Relaxed structures: P4/nmm LaOCl(001) on Cmcm SnSe(010)

1 cell of LaOCl(001) on 1 of SnSe(010), with [010] along [001]; the film is strained by +3.8% and +3.1% in the plane and −3.8% along its normal. The learned potential PET-MAD placed the film on the substrate, for up to three pairs of terminations. DFT then relaxed up to 6 Å on each side of the interface, with the rest of the substrate held and the rest of the film rigid, and the same atoms of each slab alone.

The interface (6 Cl, 6 La, 6 O, 8 Se and 8 Sn atoms), relaxed in r2SCAN+rVV10:
34
Lattice="4.2284 0 0 0 4.2553 0 0 0 56" pbc="T T F"
Sn 0.921 4.089 7.084
Se 3.192 2.057 7.33
Se 1.073 4.179 9.785
Sn 3.019 1.94 10.033
Sn 1.057 2.128 13.021
Se 3.171 0 13.267
Se 1.057 2.128 15.727
Sn 3.171 0 15.973
Sn 1.057 0 18.89
Se 3.171 2.128 19.136
Se 1.057 0 21.596
Sn 3.171 2.128 21.842
Sn 1.309 2.47 24.835
Se 3.401 0.145 24.908
Sn 3.441 0.289 27.611
Se 1.3 2.262 27.578
Cl 3.642 0.481 30.844
La 1.522 2.592 32.129
O 1.524 0.466 33.268
O 3.637 2.596 33.267
La 3.637 0.466 34.407
Cl 1.523 2.593 35.705
Cl 3.637 0.467 37.464
La 1.523 2.594 38.76
O 1.522 0.466 39.9
O 3.637 2.594 39.898
La 3.637 0.466 41.038
Cl 1.523 2.593 42.335
Cl 3.637 0.467 44.094
La 1.522 2.593 45.418
O 1.526 0.466 46.547
O 3.64 2.593 46.546
La 3.636 0.465 47.685
Cl 1.521 2.594 49.053

The strained slab of P4/nmm LaOCl(001) alone (6 Cl, 6 La and 6 O atoms), relaxed in r2SCAN+rVV10:
18
Lattice="4.2284 0 0 0 4.2553 0 0 0 32" pbc="T T F"
Cl 3.632 0.451 6.864
La 1.518 2.579 8.221
O 1.518 0.451 9.363
O 3.632 2.578 9.362
La 3.632 0.451 10.502
Cl 1.518 2.578 11.809
Cl 3.631 0.453 13.567
La 1.517 2.579 14.863
O 1.516 0.451 16.003
O 3.631 2.579 16.002
La 3.631 0.451 17.142
Cl 1.518 2.578 18.438
Cl 3.631 0.453 20.197
La 1.516 2.578 21.521
O 1.52 0.451 22.65
O 3.634 2.578 22.649
La 3.63 0.45 23.788
Cl 1.516 2.58 25.156
